Relaxed surfaces of Ho3OsO7 (C2221)

Miller indices refer to the conventional cell with roughly a = 7.5 Å, b = 10.5 Å, c = 7.4 Å. A slab's termination, or an adsorbate's site, needn't be the most stable one. Unless it was free, the lattice is the bulk crystal's, which may come from another functional.

A (011) slab (24 Ho, 56 O and 8 Os atoms, net moment 4 μB), relaxed in r2SCAN:
88
Lattice="7.3982 0 0 0 12.6984 0 0 0 26.4825" pbc="T T F"
O 0.011 0.41 7.706
O 2.487 9.739 7.735
O 1.449 3.112 7.868
O 5.796 3.063 7.997
O 3.769 0.065 8.219
O 7.354 6.318 8.236
O 5.141 9.634 8.232
Os 0.004 2.107 8.635
Ho 1.783 11.96 8.618
Os 3.559 8.758 8.731
Ho 5.709 11.875 8.696
Ho 3.865 2.138 8.938
Ho 1.634 5.127 8.886
Ho 6.984 8.399 8.862
Ho 5.69 5.151 9.015
O 2.293 7.431 9.238
O 0.11 10.626 9.297
O 5.097 7.335 9.395
O 3.651 4.4 9.477
O 1.488 1.24 9.678
O 5.963 1.16 9.721
O 0.004 3.774 9.874
O 3.741 8.889 10.699
O 2.27 11.549 10.763
O 5.288 11.411 10.875
O 7.308 8.426 11.02
O 3.783 2.086 11.126
O 1.455 5.453 11.118
O 5.863 5.346 11.259
Ho 1.942 7.583 11.59
Ho 0.176 10.633 11.63
Ho 5.366 7.531 11.722
Os 3.709 10.576 11.728
Ho 5.485 0.875 11.847
Ho 2.006 0.972 11.824
Os 0.013 4.217 11.761
Ho 3.549 4.341 11.761
O 1.562 3.151 12.3
O 6.146 2.939 12.369
O 0.082 0.05 12.458
O 3.607 6.495 12.5
O 2.144 9.711 12.553
O 4.927 9.575 12.797
O 3.706 12.214 12.802
O 0.007 4.723 13.68
O 1.228 7.362 13.686
O 5.843 7.226 13.93
O 3.781 4.188 14.025
O 7.307 10.442 13.982
O 2.446 1.3 14.113
O 5.261 1.088 14.182
Ho 1.786 3.364 14.636
Os 3.712 0.021 14.721
Ho 5.705 3.267 14.659
Ho 7.248 12.596 14.722
Os 0.009 6.361 14.755
Ho 1.667 9.406 14.761
Ho 3.875 6.304 14.852
Ho 5.641 9.354 14.892
O 2.163 11.59 15.223
O 0.084 2.153 15.357
O 5.154 11.484 15.365
O 3.609 8.511 15.463
O 1.588 5.526 15.608
O 5.969 5.388 15.72
O 0.042 8.048 15.783
O 3.703 0.464 16.609
O 5.187 2.998 16.805
O 2.264 3.079 16.762
O 7.35 12.537 17.005
O 1.398 9.602 17.087
O 3.809 6.311 17.185
O 5.992 9.506 17.245
Ho 0.166 2.1 17.544
Ho 1.991 11.786 17.467
Ho 3.285 8.538 17.62
Ho 5.333 11.81 17.597
Os 3.703 2.132 17.848
Ho 2.01 5.062 17.787
Os 7.258 8.179 17.751
Ho 5.483 4.977 17.864
O 3.654 10.619 18.247
O 0.07 4.173 18.263
O 1.442 7.303 18.251
O 2.097 1.176 18.486
O 5.148 1.126 18.615
O 6.186 7.198 18.748
O 3.71 3.829 18.777

A (011) slab (24 Ho, 56 O and 8 Os atoms), relaxed in r2SCAN:
88
Lattice="7.3982 0 0 0 12.6984 0 0 0 28.408" pbc="T T F"
O 7.202 2.763 8.543
O 3.687 8.67 8.877
O 3.656 2.016 9.09
O 1.562 5.196 9.119
O 6.399 5.578 9.056
O 2.118 11.416 9.086
O 0.109 8.461 9.157
Os 0.004 4.183 9.616
Ho 1.988 7.424 9.635
Ho 5.532 7.641 9.598
Ho 5.553 1.37 9.804
Ho 2.048 0.844 9.905
Ho 3.422 4.116 9.92
Os 3.619 10.409 9.866
Ho 0.274 10.477 9.988
O 7.317 0.082 10.345
O 3.843 6.302 10.34
O 5.646 3.416 10.391
O 5.401 9.932 10.414
O 1.468 2.998 10.476
O 2.169 9.462 10.704
O 3.913 12.245 10.702
O 0.055 4.74 11.558
O 5.981 7.438 11.75
O 1.619 7.171 11.869
O 5.176 1.274 12.039
O 2.175 1.019 12.149
O 3.572 4.199 12.116
O 0.161 10.526 12.165
Ho 5.632 3.417 12.625
Ho 3.875 6.406 12.615
Os 3.785 12.671 12.622
Ho 7.272 0.113 12.654
Ho 1.656 3.283 12.692
Os 0.014 6.363 12.676
Ho 1.822 9.283 12.902
Ho 5.769 9.454 12.863
O 5.349 11.641 13.219
O 2.579 11.346 13.302
O 7.298 2.24 13.444
O 5.836 5.524 13.508
O 3.84 8.529 13.46
O 1.195 5.308 13.725
O 0.036 7.956 13.837
O 3.735 0.504 14.571
O 4.894 3.152 14.683
O 2.137 2.936 14.9
O 0.141 12.63 14.948
O 3.599 6.22 14.964
O 6.278 9.812 15.106
O 1.65 9.517 15.189
Ho 2.07 11.704 15.545
Ho 5.521 11.876 15.506
Os 3.713 2.097 15.732
Ho 5.355 5.177 15.716
Ho 0.176 2.054 15.793
Ho 1.933 5.043 15.783
Ho 3.573 8.346 15.754
Os 0.086 8.487 15.786
O 3.86 10.632 16.243
O 7.271 4.261 16.292
O 5.874 7.441 16.259
O 1.477 7.186 16.369
O 5.318 1.289 16.539
O 2.282 1.021 16.658
O 3.754 3.72 16.85
O 0.214 8.913 17.706
O 5.868 11.696 17.704
O 5.167 5.462 17.932
O 1.947 5.044 18.017
O 1.702 11.226 17.994
O 0.144 2.157 18.068
O 3.618 8.378 18.063
Ho 3.973 10.681 18.421
Ho 7.121 4.344 18.488
Ho 5.747 7.616 18.503
Os 7.318 10.749 18.542
Ho 1.854 7.09 18.604
Ho 1.833 0.819 18.81
Ho 5.687 1.036 18.773
Os 3.703 4.276 18.792
O 3.808 -0.001 19.251
O 5.261 3.264 19.289
O 7.355 6.444 19.318
O 5.817 9.743 19.322
O 2.699 2.882 19.352
O 7.386 12.488 19.531
O 3.503 5.697 19.865

A (110) slab (12 Ho, 28 O and 4 Os atoms, net moment 1.9 μB), relaxed in r2SCAN with the first 19 atoms held:
44
Lattice="6.3714 0 0 0 7.3214 0 0 0 27.337" pbc="T T F"
Os 4.225 0 11.739
Ho 1.255 1.806 11.736
Os 4.223 3.661 11.737
Ho 0.821 5.467 11.74
O 6.102 3.422 12.136
O 6.129 0.192 12.213
O 3.644 1.83 12.151
O 3.988 3.899 13.643
O 4.052 7.129 13.694
O 1.162 1.83 13.921
O 1.107 5.491 13.96
Ho 3.258 1.855 14.545
Ho 6.296 0 14.645
Ho 0.075 3.661 14.855
Ho 3.113 5.515 14.954
O 5.265 1.83 15.539
O 5.21 5.491 15.578
O 2.319 3.468 15.806
O 2.383 0.239 15.856
O 6.256 7.277 7.785
O 3.114 1.803 7.94
O 3.15 5.529 8.123
Ho 5.225 1.719 8.504
Ho 1.911 0.008 8.646
Ho 5.148 5.744 8.894
Ho 2.338 3.659 8.985
O 0.787 5.273 9.538
O 0.864 1.949 9.56
O 4.473 3.484 9.765
O 4.496 0.285 9.868
O 2.334 3.866 11.309
O 4.776 5.503 11.338
O 2.333 7.086 11.257
O 0.193 3.784 17.144
O 2.905 5.532 17.263
O 0.313 7.078 17.435
Os 2.268 0.065 17.711
Ho 5.627 1.813 17.68
Ho 5.181 5.432 17.681
Os 2.187 3.704 17.797
O 1.628 1.849 18.087
O 4.066 3.389 18.075
O 4.062 0.256 18.298
O 1.59 4.414 19.251
